Relaxed crystal structures

Na2AgCl3 (I4/mmm), relaxed in r2SCAN:
{"group": "I4/mmm", "cell": {"a": 3.948, "c": 16.748}, "sites": [["Na", "4e", 0, 0, 0.3348], ["Ag", "2a", 0, 0, 0], ["Cl", "2b", 0, 0, 0.5], ["Cl", "4e", 0, 0, 0.1662]]}

Na3YCl6 (P21/c), relaxed in r2SCAN:
{"group": "P2_1/n", "cell": {"a": 6.793, "b": 7.262, "c": 10.151, "beta": 91.16}, "sites": [["Y", "2a", 0, 0, 0], ["Na", "2d", 0, 0, 0.5], ["Na", "4e", 0.5303, 0.9181, 0.2387], ["Cl", "4e", 0.1446, 0.0657, 0.2402], ["Cl", "4e", 0.6828, 0.1809, 0.0657], ["Cl", "4e", 0.1712, 0.305, 0.9181]]}

Na2ZnCl4 (Fd-3m), relaxed in r2SCAN:
{"group": "Fd-3m", "origin": 2, "cell": {"a": 10.934}, "sites": [["Zn", "8a", 0.125, 0.125, 0.125], ["Na", "16d", 0.5, 0.5, 0.5], ["Cl", "32e", 0.2459, 0.2459, 0.2459]]}

Na2BeCl4 (Fddd), relaxed in r2SCAN:
{"group": "Fddd", "origin": 2, "cell": {"a": 7.364, "b": 11.833, "c": 14.88}, "sites": [["Be", "8a", 0.125, 0.125, 0.125], ["Na", "16f", 0.125, 0.4276, 0.125], ["Cl", "32h", -0.0345, 0.0206, 0.1994]]}

Na2BrCl3 (C2/m), relaxed in r2SCAN:
{"group": "C2/m", "cell": {"a": 6.998, "b": 4.217, "c": 10.54, "beta": 95.13}, "sites": [["Cl", "2a", 0, 0, 0], ["Na", "4i", 0.6816, 0, 0.1513], ["Cl", "4i", 0.3588, 0, 0.2836], ["Br", "2d", 0.5, 0, 0.5]]}

NaCl2 (C2/m), relaxed in r2SCAN:
{"group": "C2/m", "cell": {"a": 6.96, "b": 4.232, "c": 10.276, "beta": 95.39}, "sites": [["Cl", "2a", 0, 0, 0], ["Na", "4i", 0.6817, 0, 0.1554], ["Cl", "4i", 0.3577, 0, 0.29], ["Cl", "2d", 0.5, 0, 0.5]]}

Na2CaCl4 (Imma), relaxed in r2SCAN:
{"group": "Imma", "cell": {"a": 8.223, "b": 8.06, "c": 11.534}, "sites": [["Na", "4e", 0, 0.25, 0.1132], ["Na", "4b", 0, 0, 0.5], ["Ca", "4d", 0.25, 0.25, 0.75], ["Cl", "8h", 0, 0.9792, 0.2531], ["Cl", "8i", 0.2678, 0.25, 0.9845]]}

Na2CdCl4 (Imma), relaxed in r2SCAN:
{"group": "Imma", "cell": {"a": 7.994, "b": 8.019, "c": 11.41}, "sites": [["Na", "4e", 0, 0.25, 0.1139], ["Na", "4b", 0, 0, 0.5], ["Cd", "4d", 0.25, 0.25, 0.75], ["Cl", "8h", 0, 0.9764, 0.2521], ["Cl", "8i", 0.2646, 0.25, 0.9757]]}

Na2HgCl4 (Imma), relaxed in r2SCAN:
{"group": "Imma", "cell": {"a": 9.3, "b": 8.194, "c": 9.337}, "sites": [["Na", "4e", 0, 0.25, 0.0459], ["Na", "4b", 0, 0, 0.5], ["Hg", "4d", 0.25, 0.25, 0.75], ["Cl", "8h", 0, 0.9689, 0.2071], ["Cl", "8i", 0.295, 0.25, 1.0056]]}

Na2SnCl4 (Imma), relaxed in r2SCAN:
{"group": "Imma", "cell": {"a": 8.379, "b": 8.153, "c": 11.727}, "sites": [["Na", "4e", 0, 0.25, 0.1117], ["Na", "4b", 0, 0, 0.5], ["Sn", "4d", 0.25, 0.25, 0.75], ["Cl", "8h", 0, 0.991, 0.2573], ["Cl", "8i", 0.27, 0.25, 0.9898]]}
